Relaxed structures from a DFT study of F2 adsorbed on bare Cu(111)

They can include metastable forms and reference structures, such as a clean host or a free molecule. Learned potentials proposed many of the starting structures, and made any amorphous part.

A slab (Cu64F2), relaxed in r2SCAN+rVV10 with the first 32 atoms held:
66
Lattice="10.07 0 0 -5.035 8.7209 0 0 0 23" pbc="T T F"
Cu 0 1.454 5
Cu 2.518 1.454 5
Cu 5.035 1.454 5
Cu 7.553 1.454 5
Cu -1.259 3.634 5
Cu 1.259 3.634 5
Cu 3.776 3.634 5
Cu 6.294 3.634 5
Cu -2.518 5.814 5
Cu 0 5.814 5
Cu 2.518 5.814 5
Cu 5.035 5.814 5
Cu -3.776 7.994 5
Cu -1.259 7.994 5
Cu 1.259 7.994 5
Cu 3.776 7.994 5
Cu 1.259 0.727 7.056
Cu 3.776 0.727 7.056
Cu 6.294 0.727 7.056
Cu 8.811 0.727 7.056
Cu 0 2.907 7.056
Cu 2.518 2.907 7.056
Cu 5.035 2.907 7.056
Cu 7.553 2.907 7.056
Cu -1.259 5.087 7.056
Cu 1.259 5.087 7.056
Cu 3.776 5.087 7.056
Cu 6.294 5.087 7.056
Cu -2.518 7.267 7.056
Cu 0 7.267 7.056
Cu 2.518 7.267 7.056
Cu 5.035 7.267 7.056
Cu 2.506 0.007 9.112
Cu 5.009 0.009 9.109
Cu 7.51 0.005 9.103
Cu 10.041 0.018 9.073
Cu 1.227 2.194 9.079
Cu 3.746 2.195 9.088
Cu 6.272 2.195 9.085
Cu 8.787 2.217 9.103
Cu -0.034 4.397 9.129
Cu 2.491 4.378 9.083
Cu 5.008 4.381 9.088
Cu 7.533 4.381 9.11
Cu 6.284 6.549 9.112
Cu -1.28 6.554 9.136
Cu 1.212 6.554 9.129
Cu 3.75 6.564 9.079
Cu -0.025 1.461 11.112
Cu 2.472 1.493 11.118
Cu 4.999 1.512 11.096
Cu 7.522 1.474 11.101
Cu 1.26 3.632 11.095
Cu 6.227 3.64 11.096
Cu 3.743 3.656 11.127
Cu 2.523 5.818 11.095
Cu 4.981 5.837 11.118
Cu -3.837 8.032 11.117
Cu 3.759 8.016 11.112
Cu -1.295 3.574 11.161
Cu 0.024 5.804 11.209
Cu -2.63 5.857 11.158
Cu -1.35 8.074 11.158
Cu 1.295 8.06 11.16
F -1.423 5.02 12.549
F -0.021 7.446 12.548

A slab (Cu64F2), relaxed in r2SCAN+rVV10 with the first 32 atoms held:
66
Lattice="10.07 0 0 -5.035 8.7209 0 0 0 23" pbc="T T F"
Cu 0 1.454 5
Cu 2.518 1.454 5
Cu 5.035 1.454 5
Cu 7.553 1.454 5
Cu -1.259 3.634 5
Cu 1.259 3.634 5
Cu 3.776 3.634 5
Cu 6.294 3.634 5
Cu -2.518 5.814 5
Cu 0 5.814 5
Cu 2.518 5.814 5
Cu 5.035 5.814 5
Cu -3.776 7.994 5
Cu -1.259 7.994 5
Cu 1.259 7.994 5
Cu 3.776 7.994 5
Cu 1.259 0.727 7.056
Cu 3.776 0.727 7.056
Cu 6.294 0.727 7.056
Cu 8.811 0.727 7.056
Cu 0 2.907 7.056
Cu 2.518 2.907 7.056
Cu 5.035 2.907 7.056
Cu 7.553 2.907 7.056
Cu -1.259 5.087 7.056
Cu 1.259 5.087 7.056
Cu 3.776 5.087 7.056
Cu 6.294 5.087 7.056
Cu -2.518 7.267 7.056
Cu 0 7.267 7.056
Cu 2.518 7.267 7.056
Cu 5.035 7.267 7.056
Cu 2.498 0.014 9.125
Cu 5.008 0.018 9.11
Cu 7.514 0.014 9.102
Cu 10.054 0.02 9.104
Cu 1.236 2.188 9.102
Cu 3.746 2.184 9.127
Cu 6.254 2.193 9.1
Cu 8.8 2.187 9.103
Cu -0.029 4.373 9.077
Cu 2.493 4.376 9.084
Cu 5.012 4.376 9.08
Cu 7.524 4.373 9.077
Cu -1.288 6.565 9.103
Cu 1.229 6.57 9.11
Cu 3.754 6.553 9.089
Cu 6.263 6.571 9.115
Cu 2.516 1.534 11.14
Cu 7.532 1.491 11.097
Cu -1.299 3.661 11.116
Cu 1.229 3.688 11.093
Cu 3.75 3.683 11.113
Cu 6.265 3.666 11.114
Cu -2.551 5.801 11.113
Cu -0.033 5.795 11.102
Cu 2.491 5.828 11.124
Cu 4.995 5.817 11.119
Cu -1.294 7.951 11.137
Cu 3.729 7.994 11.094
Cu -0.079 1.502 11.156
Cu 5.03 1.524 11.167
Cu -3.82 7.941 11.162
Cu 1.26 7.993 11.165
F 1.279 0.727 12.538
F 4.934 0.037 12.579

A slab (Cu64F2), relaxed in rev-vdW-DF2 with the first 32 atoms held:
66
Lattice="10.204 0 0 -5.102 8.8369 0 0 0 23.3059" pbc="T T F"
Cu 0 1.473 5.066
Cu 2.551 1.473 5.066
Cu 5.102 1.473 5.066
Cu 7.653 1.473 5.066
Cu -1.276 3.682 5.066
Cu 1.276 3.682 5.066
Cu 3.826 3.682 5.066
Cu 6.378 3.682 5.066
Cu -2.551 5.891 5.066
Cu 0 5.891 5.066
Cu 2.551 5.891 5.066
Cu 5.102 5.891 5.066
Cu -3.826 8.1 5.066
Cu -1.276 8.1 5.066
Cu 1.276 8.1 5.066
Cu 3.826 8.1 5.066
Cu 1.276 0.737 7.15
Cu 3.826 0.737 7.15
Cu 6.378 0.737 7.15
Cu 8.928 0.737 7.15
Cu 0 2.946 7.15
Cu 2.551 2.946 7.15
Cu 5.102 2.946 7.15
Cu 7.653 2.946 7.15
Cu -1.276 5.155 7.15
Cu 1.276 5.155 7.15
Cu 3.826 5.155 7.15
Cu 6.378 5.155 7.15
Cu -2.551 7.364 7.15
Cu 0 7.364 7.15
Cu 2.552 7.364 7.15
Cu 5.102 7.364 7.15
Cu 2.539 0.001 9.219
Cu 5.08 0.002 9.223
Cu 7.615 0.006 9.232
Cu 10.181 0.013 9.189
Cu 1.245 2.242 9.221
Cu 3.8 2.218 9.197
Cu 6.358 2.222 9.207
Cu 8.911 2.22 9.196
Cu 2.522 4.436 9.223
Cu 5.08 4.436 9.206
Cu 7.632 4.432 9.201
Cu -0.018 4.451 9.246
Cu -1.279 6.636 9.244
Cu 3.787 6.635 9.229
Cu 6.356 6.647 9.195
Cu 1.248 6.636 9.253
Cu 2.521 1.489 11.249
Cu 5.079 1.524 11.237
Cu -1.336 3.672 11.243
Cu 3.834 3.68 11.236
Cu -2.618 5.89 11.241
Cu -0.039 1.472 11.257
Cu 7.636 1.51 11.263
Cu 1.243 3.613 11.301
Cu 6.351 3.7 11.275
Cu -0.096 5.867 11.344
Cu 2.61 5.935 11.295
Cu 5.097 5.908 11.263
Cu -3.876 8.119 11.261
Cu 3.827 8.132 11.261
Cu -1.381 8.157 11.297
Cu 1.312 8.18 11.298
F 1.438 5.058 12.706
F -0.027 7.535 12.699

A slab (Cu64F2), relaxed in vdW-DF2 with the first 32 atoms held:
66
Lattice="10.6168 0 0 -5.3084 9.1944 0 0 0 24.2489" pbc="T T F"
Cu 0 1.533 5.271
Cu 2.655 1.533 5.271
Cu 5.308 1.533 5.271
Cu 7.963 1.533 5.271
Cu -1.327 3.831 5.271
Cu 1.327 3.831 5.271
Cu 3.981 3.831 5.271
Cu 6.636 3.831 5.271
Cu -2.655 6.13 5.271
Cu 0 6.13 5.271
Cu 2.655 6.13 5.271
Cu 5.308 6.13 5.271
Cu -3.981 8.428 5.271
Cu -1.327 8.428 5.271
Cu 1.327 8.428 5.271
Cu 3.981 8.428 5.271
Cu 1.327 0.766 7.439
Cu 3.981 0.766 7.439
Cu 6.636 0.766 7.439
Cu 9.289 0.766 7.439
Cu 0 3.065 7.439
Cu 2.655 3.065 7.439
Cu 5.308 3.065 7.439
Cu 7.963 3.065 7.439
Cu -1.327 5.363 7.439
Cu 1.327 5.363 7.439
Cu 3.981 5.363 7.439
Cu 6.636 5.363 7.439
Cu -2.655 7.662 7.439
Cu 0 7.662 7.439
Cu 2.655 7.662 7.439
Cu 5.308 7.662 7.439
Cu 10.609 0.007 9.548
Cu 1.309 2.331 9.589
Cu 3.966 2.298 9.561
Cu 6.63 2.304 9.575
Cu 9.286 2.299 9.559
Cu -0.003 4.629 9.634
Cu 2.632 4.612 9.607
Cu 5.3 4.61 9.572
Cu 7.952 4.602 9.568
Cu -3.99 6.91 9.556
Cu -1.308 6.894 9.632
Cu 3.95 6.895 9.601
Cu -2.648 9.183 9.586
Cu -0.007 9.183 9.609
Cu 2.624 9.189 9.605
Cu 1.308 6.894 9.658
Cu -0.026 1.512 11.715
Cu 2.643 1.539 11.706
Cu 5.305 1.586 11.689
Cu 7.968 1.571 11.724
Cu -1.391 3.792 11.696
Cu 4.021 3.811 11.685
Cu 6.621 3.837 11.742
Cu -2.731 6.11 11.695
Cu 5.334 6.134 11.725
Cu -4.024 8.438 11.721
Cu 4.02 8.46 11.722
Cu 1.304 3.689 11.774
Cu -0.171 6.042 11.847
Cu 2.798 6.197 11.769
Cu -1.476 8.5 11.772
Cu 1.44 8.541 11.775
F 1.498 5.277 13.096
F 0.001 7.816 13.092

A slab (Cu64F2), relaxed in RPBE with the first 32 atoms held:
66
Lattice="10.3882 0 0 -5.1941 8.9965 0 0 0 23.7268" pbc="T T F"
Cu 0 1.5 5.158
Cu 2.598 1.5 5.158
Cu 5.194 1.5 5.158
Cu 7.792 1.5 5.158
Cu -1.299 3.749 5.158
Cu 1.299 3.749 5.158
Cu 3.895 3.749 5.158
Cu 6.493 3.749 5.158
Cu -2.598 5.998 5.158
Cu 0 5.998 5.158
Cu 2.598 5.998 5.158
Cu 5.194 5.998 5.158
Cu -3.895 8.247 5.158
Cu -1.299 8.247 5.158
Cu 1.299 8.247 5.158
Cu 3.895 8.247 5.158
Cu 1.299 0.75 7.279
Cu 3.895 0.75 7.279
Cu 6.493 0.75 7.279
Cu 9.089 0.75 7.279
Cu 0 2.999 7.279
Cu 2.598 2.999 7.279
Cu 5.194 2.999 7.279
Cu 7.792 2.999 7.279
Cu -1.299 5.248 7.279
Cu 1.299 5.248 7.279
Cu 3.895 5.248 7.279
Cu 6.493 5.248 7.279
Cu -2.598 7.497 7.279
Cu 0 7.497 7.279
Cu 2.598 7.497 7.279
Cu 5.194 7.497 7.279
Cu 2.588 -0.001 9.386
Cu 5.172 0.002 9.39
Cu 7.75 0.005 9.401
Cu 10.365 0.014 9.354
Cu 1.268 2.285 9.391
Cu 3.869 2.257 9.362
Cu 6.474 2.262 9.372
Cu 9.072 2.26 9.361
Cu -0.017 4.532 9.417
Cu 2.568 4.515 9.391
Cu 5.173 4.516 9.37
Cu 7.771 4.511 9.366
Cu -1.301 6.756 9.41
Cu 1.272 6.755 9.423
Cu 3.854 6.753 9.399
Cu 6.471 6.767 9.36
Cu 2.569 1.514 11.444
Cu 5.174 1.553 11.432
Cu -1.359 3.738 11.442
Cu 3.912 3.742 11.43
Cu -2.663 5.993 11.438
Cu -0.038 1.499 11.455
Cu 7.775 1.535 11.461
Cu 1.266 3.681 11.51
Cu 6.469 3.766 11.472
Cu -0.092 5.973 11.546
Cu 2.658 6.036 11.502
Cu 5.192 6.014 11.459
Cu -3.943 8.265 11.457
Cu -1.401 8.302 11.501
Cu 1.333 8.327 11.504
Cu 3.896 8.278 11.459
F -0.03 7.669 12.94
F 1.533 5.107 12.961
